Relaxed point defects in GeZr3O8 (I-42m)

Each is one defect in a periodic cell, named by the atoms that it adds and removes. Nearby atoms may have rearranged, and its site needn't be the most stable one. Unless it was free, the lattice is the bulk crystal's, which may come from another functional.

One interstitial Cu atom (CuGe5O40Zr15, charge +3), loosely relaxed in r2SCAN:
61
Lattice="7.5224 2.5075 -5.2467 -2.5075 7.5224 -5.2467 7.5224 2.5075 5.2467" pbc="T T T"
Zr 4.972 7.596 -7.913
Zr 7.557 10.018 -7.892
O 3.946 9.039 -6.883
O 6.113 6.149 -6.84
O 6.348 8.662 -6.291
O 3.547 6.4 -6.246
O 1.36 8.512 -6.224
Ge 7.462 7.458 -5.691
Ge 2.507 7.504 -5.285
Zr 10.001 10.021 -5.254
Zr 5.028 4.987 -5.236
Ge -2.498 7.521 -5.249
O 1.435 6.409 -4.357
O 6.573 6.537 -4.378
O 8.436 8.45 -4.44
O 3.58 3.561 -4.293
O 3.573 8.549 -4.287
O 11.473 11.456 -4.287
O 8.591 3.563 -4.243
O 0.981 4.016 -3.584
O 6.009 4.03 -3.605
O -0.977 5.999 -3.58
O 4.046 5.991 -3.624
O 10.99 9.033 -3.628
O 9.025 10.979 -3.616
O 9.111 5.945 -3.523
O 5.93 9.077 -3.524
Cu 7.525 7.519 -3.124
Zr 5.007 2.489 -2.681
Zr 2.54 4.936 -2.656
Zr 7.597 4.811 -2.613
Zr 10.228 7.462 -2.628
Zr 4.817 7.557 -2.622
Zr 7.433 10.219 -2.615
O 6.6 6.593 -1.855
O 8.458 8.453 -1.874
O 1.445 1.539 -1.592
O 3.575 3.484 -1.639
O 8.586 3.472 -1.591
O 1.478 6.438 -1.646
O 11.629 6.511 -1.62
O 3.437 8.532 -1.61
O 1.189 3.888 -1.046
O 11.088 3.926 -0.956
O 6.174 4.022 -0.966
O 3.994 6.128 -0.992
O 8.959 6.106 -0.93
O 13.991 6.105 -0.944
O 6.101 8.942 -0.926
Zr 2.535 2.495 0.018
Zr 7.495 2.511 0.018
Ge 5.023 5.021 -0.027
Ge 10.016 5.001 -0.007
Zr 7.525 7.518 0.048
O 6.088 6.11 0.917
O 3.953 3.971 0.961
O 8.956 3.95 1.004
O 3.538 1.49 1.635
O 6.496 3.505 1.645
Zr 5.015 2.494 2.611
Zr 7.493 5.013 2.594

One interstitial Cu atom (CuGe5O40Zr15, charge -1), loosely relaxed in r2SCAN:
61
Lattice="7.5224 2.5075 -5.2467 -2.5075 7.5224 -5.2467 7.5224 2.5075 5.2467" pbc="T T T"
Zr 5.034 7.463 -7.904
Zr 7.5 10.017 -7.866
O 4.017 8.927 -6.938
O 6.029 6.041 -6.838
O 3.556 6.401 -6.198
O 1.441 8.578 -6.203
O 6.417 8.57 -6.177
Ge 2.533 7.524 -5.258
Zr 5.049 9.987 -5.281
Zr 10.02 10.225 -5.347
Zr 5.04 5.022 -5.237
Ge 7.475 7.503 -5.22
O 3.641 3.584 -4.286
O 8.572 3.575 -4.293
O 1.494 6.397 -4.323
O 3.612 8.595 -4.323
O 8.613 8.58 -4.341
O 11.45 11.512 -4.328
O 6.433 6.472 -4.218
O 6.004 4.029 -3.609
O 4.065 6.036 -3.638
O -1.009 6.061 -3.589
O 11.005 9.026 -3.575
O 6.012 9.05 -3.55
O 9.037 11.047 -3.588
O 1.124 4.008 -3.531
O 8.977 5.971 -3.489
Zr 2.582 5.095 -2.652
Zr 5.039 2.522 -2.595
Zr 7.486 4.964 -2.59
Zr 5 7.53 -2.572
Zr 7.536 10.04 -2.64
Zr 10.016 7.484 -2.514
O 1.538 1.496 -1.678
O 3.51 3.522 -1.655
O 1.424 6.531 -1.676
O 8.474 8.498 -1.68
O 3.54 8.733 -1.691
O 8.611 3.524 -1.632
O 6.481 6.448 -1.555
O 11.593 6.558 -1.624
O 6.269 3.753 -1.089
O 3.773 6.394 -1.15
O 11.114 4.027 -0.971
O 14.045 6.194 -0.962
O 1.049 3.902 -0.875
O 8.998 6.14 -0.884
O 6.103 8.936 -0.927
Ge 5.289 5.023 -0.024
Zr 2.494 2.411 0.058
Ge 10.04 5.038 0.058
Cu 2.86 5.133 0.115
Zr 7.563 7.538 0.069
O 8.971 3.927 0.947
O 3.786 3.693 1.088
O 6.32 6.199 1.127
O 3.549 1.351 1.625
O 6.501 3.572 1.593
Zr 4.953 2.579 2.526
Zr 7.534 5.047 2.643
Ge 7.519 2.522 5.196

One interstitial Cu atom (CuGe5O40Zr15, charge -3), loosely relaxed in r2SCAN:
61
Lattice="7.5224 2.5075 -5.2467 -2.5075 7.5224 -5.2467 7.5224 2.5075 5.2467" pbc="T T T"
Zr 7.599 9.908 -7.854
Zr 4.989 7.577 -7.807
O 6.21 6.088 -6.913
O 3.912 9.025 -6.844
O 3.721 6.308 -6.343
O 6.305 8.687 -6.274
Ge 7.344 7.315 -5.573
Zr 4.936 5.014 -5.217
Ge 2.483 7.495 -5.21
Zr 5.048 9.973 -5.153
Zr 10.1 10.076 -5.2
O 5.912 6.624 -4.438
O 3.517 3.607 -4.273
O 11.499 11.589 -4.262
O 8.593 3.566 -4.239
O 3.765 8.645 -4.189
O 1.257 6.26 -4.108
O 8.79 8.847 -4.069
O 9.112 11.214 -3.695
O 3.797 6.039 -3.593
O 9.087 5.998 -3.551
O 11.149 9.076 -3.617
O 6.023 4.152 -3.534
O -1.044 5.956 -3.539
O 6.102 9.097 -3.48
Cu 7.572 7.45 -3.276
Zr 2.381 4.945 -2.679
Zr 7.705 10.154 -2.672
Zr 5.052 2.588 -2.615
Zr 4.905 7.53 -2.644
Zr 10.116 7.655 -2.602
Zr 7.64 4.86 -2.535
O 6.581 6.49 -1.824
O 11.448 6.421 -1.658
O 3.424 8.567 -1.664
O 8.664 3.486 -1.584
O 3.906 3.96 -1.587
O 1.514 6.423 -1.538
O 8.556 8.609 -1.531
O 3.685 1.455 -1.285
O 1.424 3.53 -1.308
O 11.109 3.907 -0.96
O 6.321 3.964 -0.887
O 8.909 6.051 -0.928
O 13.808 6.083 -0.877
O 4.078 6.344 -0.903
O 5.92 8.662 -0.832
Ge 4.973 4.96 -0.176
Zr 2.503 2.466 -0.003
Ge 10.044 4.999 -0.04
Zr 7.43 7.456 0.041
O 3.961 3.941 0.94
O 6.094 5.98 0.865
O 9.041 3.944 1.034
O 3.561 1.405 1.621
O 8.452 6.416 1.584
O 6.532 3.481 1.713
Zr 4.993 2.509 2.601
Zr 7.579 4.927 2.611
O 8.714 3.568 3.752
Ge 7.578 2.551 5.121

One interstitial Cu atom (CuGe5O40Zr15, charge -2, atomic moments summing to 0.8 μB), loosely relaxed in r2SCAN:
61
Lattice="7.5224 2.5075 -5.2467 -2.5075 7.5224 -5.2467 7.5224 2.5075 5.2467" pbc="T T T"
Zr 5.035 7.477 -7.918
Zr 7.516 10.029 -7.897
O 5.933 5.987 -6.905
O 4.018 8.915 -6.926
O 3.53 6.394 -6.189
O 6.409 8.548 -6.194
O 1.439 8.573 -6.215
Ge 2.516 7.53 -5.256
Zr 5.061 9.973 -5.271
Zr 10.02 10.182 -5.344
Zr 5.013 5.032 -5.222
Ge 7.476 7.509 -5.208
O 3.653 3.563 -4.27
O 8.566 3.583 -4.287
O 1.467 6.418 -4.32
O 3.623 8.574 -4.321
O 8.527 8.649 -4.328
O 11.469 11.509 -4.318
O 6.38 6.498 -4.237
O 6 4.038 -3.602
O 4.037 6.014 -3.606
O -0.995 6.05 -3.59
O 11 9.021 -3.589
O 9.051 11.04 -3.589
O 1.132 4.013 -3.54
O 8.934 6.005 -3.512
O 5.992 9.08 -3.536
Zr 5.051 2.505 -2.607
Zr 7.496 4.951 -2.593
Zr 2.568 5.066 -2.572
Zr 4.991 7.528 -2.583
Zr 7.543 10.038 -2.634
Zr 10.038 7.469 -2.537
O 1.528 1.498 -1.684
O 3.524 3.458 -1.664
O 1.45 6.579 -1.684
O 8.482 8.482 -1.695
O 3.552 8.751 -1.683
O 8.62 3.508 -1.636
O 6.512 6.447 -1.577
O 11.559 6.537 -1.567
O 6.293 3.744 -1.095
O 3.902 6.477 -1.112
O 11.115 4.02 -0.972
O 0.886 3.832 -0.932
O 8.998 6.12 -0.894
O 14.031 6.198 -0.949
O 6.125 8.947 -0.923
Zr 2.479 2.498 0.044
Ge 5.333 5.022 -0.034
Ge 10.054 5.037 0.056
Cu 2.976 5.111 0.073
Zr 7.586 7.543 0.054
O 8.974 3.932 0.942
O 6.338 6.197 1.09
O 3.818 3.716 1.195
O 3.55 1.379 1.619
O 6.509 3.559 1.6
Zr 4.954 2.591 2.563
Zr 7.53 5.055 2.646
Ge 7.525 2.526 5.19

One interstitial Cu atom (CuGe5O40Zr15, charge +2, atomic moments summing to 1 μB), loosely relaxed in r2SCAN:
61
Lattice="7.5224 2.5075 -5.2467 -2.5075 7.5224 -5.2467 7.5224 2.5075 5.2467" pbc="T T T"
Zr 4.983 7.577 -7.918
Zr 7.546 10.021 -7.902
O 6.08 6.105 -6.903
O 3.966 9.029 -6.891
O 6.372 8.645 -6.293
O 3.578 6.415 -6.233
O 1.389 8.559 -6.213
Ge 7.482 7.477 -5.614
Ge 2.509 7.506 -5.29
Zr 9.979 10 -5.254
Zr 5.048 5.009 -5.242
Ge -2.505 7.519 -5.243
Zr 4.994 10.019 -5.231
O 8.494 8.511 -4.465
O 1.433 6.42 -4.364
O 6.53 6.487 -4.416
O 3.585 3.567 -4.297
O 8.591 3.571 -4.256
O 3.575 8.551 -4.289
O 11.465 11.455 -4.29
O 0.981 4.013 -3.601
O 6.01 4.021 -3.595
O -0.979 5.998 -3.596
O 4.042 5.99 -3.614
O 10.995 9.035 -3.617
O 9.026 10.992 -3.603
O 9.092 5.966 -3.533
O 5.952 9.056 -3.533
Cu 7.53 7.518 -3.085
Zr 5.008 2.491 -2.661
Zr 2.53 4.949 -2.665
Zr 7.573 4.845 -2.604
Zr 4.845 7.536 -2.607
Zr 10.2 7.484 -2.611
Zr 7.46 10.185 -2.603
O 6.55 6.545 -1.783
O 8.505 8.496 -1.795
O 1.502 6.477 -1.708
O 1.467 1.543 -1.61
O 3.555 3.493 -1.646
O 8.561 3.467 -1.608
O 11.618 6.513 -1.629
O 3.447 8.529 -1.617
O 1.167 3.904 -1.049
O 11.084 3.922 -0.954
O 6.142 3.973 -0.959
O 3.958 6.111 -0.98
O 8.961 6.093 -0.936
O 13.993 6.105 -0.945
O 6.098 8.953 -0.933
Zr 2.529 2.508 0.016
Ge 5.017 5.017 -0.034
Ge 10.022 5.002 0
Zr 7.525 7.519 0.022
O 6.087 6.099 0.906
O 8.958 3.938 0.991
O 3.949 3.969 0.958
O 3.525 1.506 1.641
O 6.507 3.491 1.649
Zr 5.015 2.493 2.616
Zr 7.499 5.012 2.587

One interstitial Cu atom (CuGe12O96Zr36, charge +1), relaxed in r2SCAN:
145
Lattice="7.5224 7.5224 5.2467 7.5224 -7.5224 -5.2467 -5.0149 5.0149 -10.4933" pbc="T T T"
O 3.582 -1.43 -14.79
Zr 2.5 0.008 -13.124
O 1.504 1.52 -12.163
O 6.577 1.527 -12.195
O 3.49 -1.509 -12.149
O 3.892 1.09 -11.468
O 6.011 -1.092 -11.394
O -1.078 1.077 -11.434
Ge -0.001 0.001 -10.492
Ge 4.881 -0.001 -10.491
Zr -2.486 2.521 -10.488
Zr 2.487 2.525 -10.496
Zr 7.52 2.635 -10.491
Ge 5.004 5.028 -10.482
O 1.074 1.079 -9.55
O 6.014 1.089 -9.59
O -1.077 3.943 -9.551
O 1.068 6.109 -9.571
O 6.089 6.102 -9.551
O 6.087 -3.962 -9.548
O 3.895 -1.091 -9.512
O 3.931 3.942 -9.549
O 8.959 3.957 -9.547
O 3.508 -3.503 -8.824
O 6.578 -1.529 -8.79
O -1.506 1.517 -8.821
O 3.491 1.508 -8.834
O 8.466 1.524 -8.79
O 1.512 3.509 -8.826
O 6.518 3.52 -8.824
O -1.535 6.518 -8.841
O 3.497 6.534 -8.831
O 8.509 6.534 -8.824
Zr 0.001 7.524 -7.996
Zr 5.021 -2.506 -7.86
Zr 2.501 -0.008 -7.857
Zr 0.006 2.496 -7.88
Zr 4.995 2.517 -7.871
Zr 10.02 2.497 -7.86
Zr -2.529 5.006 -7.866
Zr 2.5 5.026 -7.877
Zr 7.528 5.027 -7.858
Zr 5.026 7.524 -7.88
Zr 7.522 -0.003 -7.744
O 6.013 -4.018 -6.911
O 4.033 -0.99 -6.907
O 9.062 -1.005 -6.899
O 0.985 0.988 -6.914
O 5.987 1.003 -6.898
O -1.006 4.001 -6.912
O 4.016 4.026 -6.918
O 9.034 4.015 -6.909
O 0.943 5.996 -6.949
O 6.016 6.007 -6.916
O 4.029 9.03 -6.902
O 6.451 -6.438 -6.188
O 3.594 -3.577 -6.189
O 8.603 -3.586 -6.189
O 1.441 -1.427 -6.185
O 6.464 -1.416 -6.165
O 3.581 1.429 -6.193
O 8.59 1.413 -6.166
O 1.438 3.564 -6.19
O 6.447 3.58 -6.187
O 11.454 3.58 -6.187
O 3.63 6.434 -6.223
O 8.597 6.444 -6.186
O 1.51 8.614 -6.146
Cu 0.003 7.517 -5.253
Zr 5.017 -5.008 -5.246
Ge 2.516 -2.505 -5.246
Ge 7.535 -2.512 -5.235
Zr 0.006 -0.004 -5.244
Zr 5.009 0.001 -5.231
Zr 10.044 -0.01 -5.231
Ge 2.52 2.498 -5.235
Ge 7.517 2.506 -5.236
Zr 0 4.884 -5.246
Zr 5.038 5.002 -5.249
Zr 10.01 4.999 -5.238
Ge 2.643 7.523 -5.245
O 6.456 -3.587 -4.3
O 3.587 -1.428 -4.3
O 8.612 -1.437 -4.294
O 1.436 1.425 -4.301
O 6.447 1.428 -4.295
O 11.468 1.42 -4.298
O 3.592 3.588 -4.307
O 8.601 3.576 -4.3
O 1.513 6.428 -4.345
O 6.447 6.446 -4.302
O 3.628 8.612 -4.264
O 4.033 -4.02 -3.58
O 9.048 -4.025 -3.581
O 0.998 -0.989 -3.573
O 6.009 -0.99 -3.572
O 11.034 -1.002 -3.579
O -0.981 0.989 -3.575
O 4.022 0.997 -3.581
O 9.05 0.986 -3.57
O 1.006 4.002 -3.579
O 6.013 4.02 -3.581
O 4.032 6.016 -3.588
O 9.029 6.003 -3.572
O 4.014 11.02 -3.572
Zr 5.013 -2.503 -2.624
Zr 10.035 -2.51 -2.626
Zr 2.515 0.002 -2.623
Zr 7.528 -0.001 -2.622
Zr 12.541 0.012 -2.633
Zr 0 2.498 -2.608
Zr 5.025 2.504 -2.623
Zr 10.036 2.51 -2.62
Zr 2.529 5.007 -2.627
Zr 7.521 5.015 -2.619
Zr 5.026 7.524 -2.61
O 3.502 -1.512 -1.664
O 8.521 -1.514 -1.665
O 1.514 1.508 -1.661
O 6.54 1.518 -1.671
O 11.556 1.523 -1.67
O 3.501 3.493 -1.677
O 8.524 3.505 -1.665
O 6.538 6.528 -1.663
O 3.496 8.511 -1.657
O 3.939 1.079 -0.951
O 1.083 -1.079 -0.939
O 6.092 -1.071 -0.941
O 11.101 -1.054 -0.942
O 8.958 1.084 -0.944
O 6.1 3.937 -0.95
O 3.951 6.087 -0.947
O 6.088 8.942 -0.94
Ge 0.011 0.009 -0.007
Ge 5.009 0.002 -0.007
Zr 2.501 2.506 -0.011
Zr 7.54 2.515 -0.013
Ge 5.031 5.018 -0.007
Ge 5.005 10.017 -0.009
O 3.956 3.922 0.92
O 8.967 3.942 0.947
O 6.101 6.09 0.945
O 6.556 3.512 1.654
Zr 7.543 5.024 2.626
O 6.021 6.027 3.582

One interstitial Cu atom (CuGe12O96Zr36, atomic moments summing to 0.9 μB), relaxed in r2SCAN:
145
Lattice="7.5224 7.5224 5.2467 7.5224 -7.5224 -5.2467 -5.0149 5.0149 -10.4933" pbc="T T T"
O 3.576 -1.418 -14.783
O 0.984 -0.984 -14.061
Zr 2.5 0.005 -13.108
O 1.503 1.523 -12.154
O 6.501 1.548 -12.208
O 3.516 -1.499 -12.138
O 3.942 -3.935 -11.428
O 1.1 -1.071 -11.424
O 6.077 -1.069 -11.38
O -1.075 1.078 -11.423
O 3.893 1.085 -11.448
Zr 7.508 2.654 -10.554
Ge 0.009 0.001 -10.489
Ge 4.926 -0.002 -10.495
Zr -2.486 2.521 -10.462
Zr 2.489 2.521 -10.485
O 6.063 1.068 -9.592
O 8.952 3.958 -9.56
O 1.063 6.114 -9.557
O 6.077 6.108 -9.552
O 6.073 -3.964 -9.524
O 3.905 -1.083 -9.523
O 1.093 1.074 -9.547
O 3.932 3.946 -9.55
O -1.076 3.955 -9.536
O 6.539 -1.546 -8.757
O -1.467 1.519 -8.812
O 3.506 1.509 -8.83
O 8.48 1.5 -8.804
O -3.506 3.529 -8.813
O 1.524 3.511 -8.811
O 6.519 3.518 -8.84
O -1.535 6.542 -8.818
O 3.489 6.537 -8.844
Zr 0.002 7.558 -7.953
Zr 2.503 -0.003 -7.858
Zr 0.019 2.508 -7.859
Zr 5.009 2.513 -7.879
Zr 10.033 2.481 -7.886
Zr -2.506 5.015 -7.854
Zr 2.513 5.038 -7.854
Zr 7.545 5.008 -7.869
Zr 5.014 7.504 -7.862
Zr 4.996 -2.513 -7.848
Zr 7.506 -0.019 -7.736
O 5.999 -4.007 -6.886
O 4.023 -0.992 -6.899
O 9.052 -1.003 -6.874
O 0.986 0.984 -6.91
O 5.977 0.997 -6.893
O -0.995 4.009 -6.898
O 4.021 3.992 -6.918
O 9.057 4.013 -6.921
O 0.971 6.022 -6.934
O 6.063 6.003 -6.92
O 4.004 9.005 -6.878
O 3.701 6.384 -6.257
O 1.401 8.779 -6.278
O 6.453 -6.407 -6.169
O 3.576 -3.575 -6.176
O 8.589 -3.585 -6.178
O 1.43 -1.428 -6.177
O 3.57 1.414 -6.185
O 8.578 1.411 -6.171
O 1.435 3.56 -6.173
O 6.46 3.572 -6.198
O 6.458 -1.408 -6.146
Zr 5.044 4.997 -5.266
Ge 2.66 7.531 -5.273
Zr 5.005 -5.002 -5.231
Ge 7.523 -2.515 -5.223
Zr 4.992 0.001 -5.222
Zr 10.033 -0.006 -5.231
Ge 2.513 2.487 -5.222
Ge 7.516 2.501 -5.23
Ge 12.528 2.498 -5.249
Zr 0.008 4.885 -5.193
Zr 10.022 5.005 -5.241
Cu 0.207 7.546 -5.165
O 6.439 -3.58 -4.285
O 3.573 -1.429 -4.29
O 8.591 -1.43 -4.284
O 1.446 1.388 -4.299
O 6.44 1.423 -4.294
O 11.456 1.43 -4.296
O 3.598 3.579 -4.309
O 8.603 3.576 -4.305
O 1.471 6.231 -4.269
O 6.459 6.439 -4.306
O 3.691 8.645 -4.227
O 9.028 -4.018 -3.582
O 5.99 -0.987 -3.557
O 11.016 -0.997 -3.596
O 4.016 0.994 -3.568
O 9.034 0.991 -3.569
O 1.005 3.911 -3.557
O 6.018 4.011 -3.589
O 11.013 4.022 -3.572
O 4.042 6.012 -3.592
O 9.034 6 -3.565
Zr 12.507 0.042 -2.653
Zr 2.499 5.023 -2.651
Zr 5.002 -2.509 -2.609
Zr 9.996 -2.494 -2.637
Zr 2.497 -0.007 -2.62
Zr 7.507 0.007 -2.618
Zr -0.024 2.476 -2.574
Zr 5.002 2.52 -2.622
Zr 10.014 2.516 -2.618
Zr 7.507 5.026 -2.625
Zr 5.012 7.538 -2.62
O 3.489 -1.519 -1.659
O 8.497 -1.506 -1.657
O 6.521 1.523 -1.668
O 11.542 1.544 -1.668
O 3.476 3.49 -1.685
O 8.509 3.513 -1.664
O 6.534 6.537 -1.671
O 1.505 1.496 -1.646
O 3.49 8.515 -1.641
O 11.078 -1.031 -0.963
O 6.081 3.943 -0.967
O 3.942 6.094 -0.96
O 6.082 -1.07 -0.927
O 3.931 1.08 -0.939
O 8.943 1.091 -0.949
O 6.085 8.944 -0.931
Ge 0.011 0.019 -0.005
Ge 5.007 0.012 0.004
Ge 10.004 0.026 0.01
Zr 2.497 2.511 -0.005
Zr 7.522 2.52 -0.017
Ge 5.016 5.022 -0.019
Ge 10.02 5.017 0.015
Zr 7.523 7.511 0.008
O 3.946 3.928 0.914
O 6.087 6.088 0.933
O 8.956 3.941 0.963
O 6.541 3.514 1.618
O 11.543 3.499 1.683
O 8.501 6.528 1.686
O 6.53 8.51 1.669
Zr 7.508 5.009 2.645
O 6.009 6.117 3.562
O 8.599 6.439 4.318
